Relaxed structures: Fm-3m TiN(100) on P-3m1 Ti2O(0001)

5 cells of TiN(100) on 6 of Ti2O(0001), with [011] along [11-20]; the film is strained by +2.4% and −1.5% in the plane and +0.0% along its normal. The learned potential PET-MAD placed the film on the substrate, for up to three pairs of terminations. DFT then relaxed up to 6 Å on each side of the interface, with the rest of the substrate held and the rest of the film rigid, and the same atoms of each slab alone.

The interface (30 N, 18 O and 66 Ti atoms), relaxed in r2SCAN+rVV10:
114
Lattice="2.9481 0 0 0 15.3189 0 0 0 40.32" pbc="T T F"
O 2.947 0.003 7.339
O 1.473 2.556 7.339
O 2.947 5.109 7.339
O 1.473 7.662 7.339
O 2.947 10.216 7.339
O 1.473 12.769 7.339
Ti 2.947 1.705 8.225
Ti 1.473 4.258 8.225
Ti 2.947 6.811 8.225
Ti 1.473 9.364 8.225
Ti 2.947 11.918 8.225
Ti 1.473 14.471 8.225
Ti 1.474 0.85 10.574
Ti 0 3.403 10.574
Ti 1.474 5.956 10.574
Ti 0 8.509 10.574
Ti 1.474 11.062 10.574
Ti 0 13.615 10.574
O 0 0 11.836
O 1.474 2.553 11.836
O 0 5.106 11.836
O 1.474 7.659 11.836
O 0 10.213 11.836
O 1.474 12.766 11.836
Ti 0 1.702 13.133
Ti 1.474 4.255 13.133
Ti 0 6.808 13.133
Ti 1.474 9.362 13.133
Ti 0 11.915 13.133
Ti 1.474 14.468 13.133
Ti 2.947 3.384 15.334
Ti 1.473 5.96 15.324
Ti 1.473 0.82 15.377
Ti 2.947 8.529 15.357
Ti 1.473 11.066 15.405
Ti 2.947 13.592 15.404
O 1.473 2.518 16.609
O 2.946 5.089 16.563
O 1.472 7.652 16.609
O 2.947 0.012 16.675
O 2.947 10.217 16.705
O 1.472 12.752 16.717
Ti 1.472 4.237 17.816
Ti 2.946 6.748 17.845
Ti 2.947 1.753 17.95
Ti 1.473 9.307 17.965
Ti 1.473 14.537 17.964
Ti 2.944 11.938 18.087
Ti 1.47 5.903 20.049
Ti 2.941 3.702 20.129
Ti 2.946 8.116 20.17
Ti 1.47 0.989 20.281
Ti 1.464 10.658 20.346
Ti 1.464 13.435 20.389
N 1.468 4.328 21.737
N 1.468 7.401 21.702
N 1.467 1.21 22.384
Ti 2.941 5.859 22.357
N 1.465 10.487 22.43
N 1.466 13.507 22.428
Ti 2.942 2.702 22.489
Ti 2.938 9.024 22.519
Ti 2.94 15.021 22.529
Ti 2.939 11.99 22.561
N 2.94 5.858 24.43
Ti 1.466 1.254 24.515
N 2.94 2.795 24.502
Ti 1.466 4.341 24.506
Ti 1.466 7.37 24.545
N 2.94 8.907 24.535
Ti 1.465 10.438 24.539
Ti 1.466 13.525 24.542
N 2.939 11.979 24.568
N 2.94 15.047 24.555
N 1.466 1.26 26.636
Ti 2.941 2.79 26.588
N 1.466 4.323 26.595
Ti 2.94 5.846 26.559
N 1.466 7.377 26.61
Ti 2.94 8.915 26.605
N 1.466 10.445 26.647
Ti 2.94 11.978 26.634
Ti 2.94 15.053 26.629
N 1.466 13.517 26.65
Ti 1.465 1.258 28.74
N 2.941 2.789 28.712
Ti 1.465 4.322 28.74
N 2.941 5.853 28.712
Ti 1.465 7.386 28.74
N 2.941 8.916 28.712
Ti 1.465 10.449 28.74
N 2.941 11.98 28.712
Ti 1.465 13.513 28.74
N 2.941 15.044 28.712
N 1.468 1.256 30.837
Ti 2.94 2.788 30.818
N 1.468 4.32 30.837
Ti 2.94 5.852 30.818
N 1.468 7.384 30.837
Ti 2.94 8.915 30.818
N 1.468 10.448 30.837
Ti 2.94 11.979 30.818
N 1.468 13.511 30.837
Ti 2.94 15.043 30.818
Ti 1.468 1.256 32.813
Ti 1.468 4.319 32.813
Ti 1.468 7.383 32.813
Ti 1.468 10.447 32.813
Ti 1.468 13.511 32.813
N 2.943 2.79 32.99
N 2.943 5.853 32.99
N 2.943 8.917 32.99
N 2.943 11.981 32.99
N 2.943 15.045 32.99

The strained slab of Fm-3m TiN(100) alone (30 N and 30 Ti atoms), relaxed in r2SCAN+rVV10:
60
Lattice="2.9481 0 0 0 15.3189 0 0 0 24" pbc="T T F"
N 1.464 1.242 6.689
N 1.464 4.305 6.689
N 1.464 7.369 6.689
N 1.464 10.433 6.689
N 1.464 13.497 6.689
Ti 2.938 2.774 6.86
Ti 2.938 5.837 6.86
Ti 2.938 8.901 6.86
Ti 2.938 11.965 6.86
Ti 2.938 15.029 6.86
N 2.938 2.774 8.829
N 2.938 5.838 8.829
N 2.938 8.901 8.829
N 2.938 11.965 8.829
N 2.938 15.029 8.829
Ti 1.465 1.242 8.869
Ti 1.465 4.306 8.869
Ti 1.465 7.37 8.869
Ti 1.465 10.433 8.869
Ti 1.465 13.498 8.869
Ti 2.939 2.774 10.916
Ti 2.939 5.838 10.916
Ti 2.939 8.901 10.916
Ti 2.939 11.965 10.916
Ti 2.939 15.029 10.916
N 1.464 1.242 10.975
N 1.464 4.306 10.975
N 1.464 7.369 10.975
N 1.464 10.433 10.975
N 1.464 13.497 10.975
N 2.94 2.774 13.043
N 2.94 5.837 13.043
N 2.94 8.901 13.043
N 2.94 11.965 13.043
N 2.94 15.029 13.043
Ti 1.464 1.243 13.07
Ti 1.464 4.307 13.07
Ti 1.464 7.37 13.07
Ti 1.464 10.434 13.07
Ti 1.464 13.498 13.07
Ti 2.938 2.773 15.148
Ti 2.938 5.836 15.148
Ti 2.938 8.9 15.148
Ti 2.938 11.964 15.148
Ti 2.938 15.028 15.148
N 1.466 1.241 15.168
N 1.466 4.305 15.168
N 1.466 7.369 15.168
N 1.466 10.432 15.168
N 1.466 13.496 15.168
Ti 1.466 1.24 17.144
Ti 1.466 4.304 17.144
Ti 1.466 7.368 17.144
Ti 1.466 10.432 17.144
Ti 1.466 13.495 17.144
N 2.941 2.774 17.321
N 2.941 5.838 17.321
N 2.941 8.902 17.321
N 2.941 11.966 17.321
N 2.941 15.03 17.321
